Relaxed surfaces of CoGa3B4O12 (R-3)

Miller indices refer to the conventional cell with roughly a = 4.5 Å, c = 28.1 Å. A slab's termination, or an adsorbate's site, needn't be the most stable one. Unless it was free, the lattice is the bulk crystal's, which may come from another functional.

A (01-18) slab (24 B, 6 Co, 18 Ga and 72 O atoms), relaxed in r2SCAN with the first 40 atoms held:
120
Lattice="9.0854 0 0 0 14.0745 0 0 0 20.9367" pbc="T T F"
O 0.803 0.987 5.804
O 5.345 0.987 5.804
O 0.773 7.913 5.788
O 5.315 7.913 5.788
O 3.754 11.512 5.763
O 8.297 11.512 5.762
O 3.792 4.477 5.888
O 8.334 4.477 5.888
O 1.31 10.569 6.425
B 4.455 10.591 6.446
O 5.853 10.57 6.425
B 8.998 10.591 6.446
B 0.09 0.075 6.483
O 3.234 0.059 6.456
B 4.633 0.075 6.483
O 7.777 0.059 6.456
O 1.387 3.576 6.521
O 5.929 3.575 6.521
B 0.077 7.017 6.517
O 3.219 6.992 6.501
B 4.62 7.017 6.517
O 7.762 6.992 6.501
B 4.524 3.586 6.58
B 9.067 3.587 6.58
Ga 2.225 1.765 6.723
Ga 6.768 1.765 6.723
Co 2.334 5.277 6.677
Co 6.877 5.277 6.677
Ga 2.172 8.766 6.67
Ga 6.715 8.766 6.67
Ga 2.346 12.32 6.662
Ga 6.889 12.32 6.661
O 3.807 9.649 7.283
O 8.349 9.649 7.283
O 0.731 13.202 7.32
O 5.274 13.202 7.32
O 3.878 2.636 7.399
O 8.421 2.636 7.399
O 0.73 6.141 7.394
O 5.273 6.141 7.395
O 2.93 4.99 8.399
O 7.472 4.99 8.399
O 1.558 1.496 8.52
O 6.101 1.496 8.52
O 1.567 8.529 8.483
O 6.109 8.529 8.483
O 2.972 12.063 8.459
O 7.515 12.063 8.459
B 2.249 4.056 9.149
B 6.791 4.056 9.149
O 3.658 0.632 9.224
O 8.2 0.631 9.224
Co 4.541 2.344 9.219
Co 9.083 2.344 9.219
O 0.881 4.056 9.213
O 5.423 4.056 9.213
Ga 4.53 5.845 9.206
Ga 9.073 5.845 9.206
B 2.258 7.612 9.23
O 3.626 7.619 9.238
B 6.801 7.611 9.23
O 8.169 7.618 9.238
Ga 4.54 9.381 9.218
Ga 9.083 9.381 9.219
O 0.912 11.144 9.199
O 5.455 11.144 9.199
B 2.281 11.151 9.208
B 6.823 11.151 9.207
Ga 0.008 12.918 9.232
Ga 4.55 12.918 9.232
B 2.29 0.632 9.289
B 6.832 0.632 9.289
O 2.98 3.191 9.918
O 7.522 3.191 9.918
O 1.567 6.698 9.979
O 6.11 6.698 9.979
O 2.971 10.232 9.955
O 7.514 10.233 9.955
O 1.61 13.772 10.039
O 6.152 13.772 10.039
O 0.661 2.051 11.038
O 5.203 2.052 11.038
O 3.808 12.621 11.043
O 8.351 12.621 11.043
O 3.808 5.56 11.118
O 8.351 5.56 11.118
O 0.731 9.113 11.154
O 5.273 9.113 11.154
Ga 2.313 2.923 11.714
Ga 6.856 2.922 11.714
Ga 2.194 6.443 11.776
Ga 6.736 6.442 11.776
Ga 2.365 9.997 11.767
Ga 6.908 9.995 11.767
Co 2.204 13.486 11.76
Co 6.747 13.485 11.76
B 0.014 1.101 11.858
O 3.152 1.112 11.915
B 4.557 1.101 11.857
O 7.695 1.112 11.917
B 4.461 11.745 11.921
B 9.004 11.745 11.921
O 1.319 11.77 11.937
O 5.862 11.77 11.937
O 1.305 4.629 11.981
B 4.45 4.613 11.955
O 5.848 4.629 11.981
B 8.992 4.613 11.954
B 0.084 8.17 11.991
O 3.228 8.192 12.012
B 4.626 8.171 11.991
O 7.771 8.191 12.012
O 0.747 0.211 12.549
O 5.289 0.211 12.549
O 3.737 3.7 12.633
O 8.28 3.7 12.633
O 3.765 10.85 12.65
O 8.308 10.849 12.649
O 0.785 7.249 12.675
O 5.327 7.25 12.674
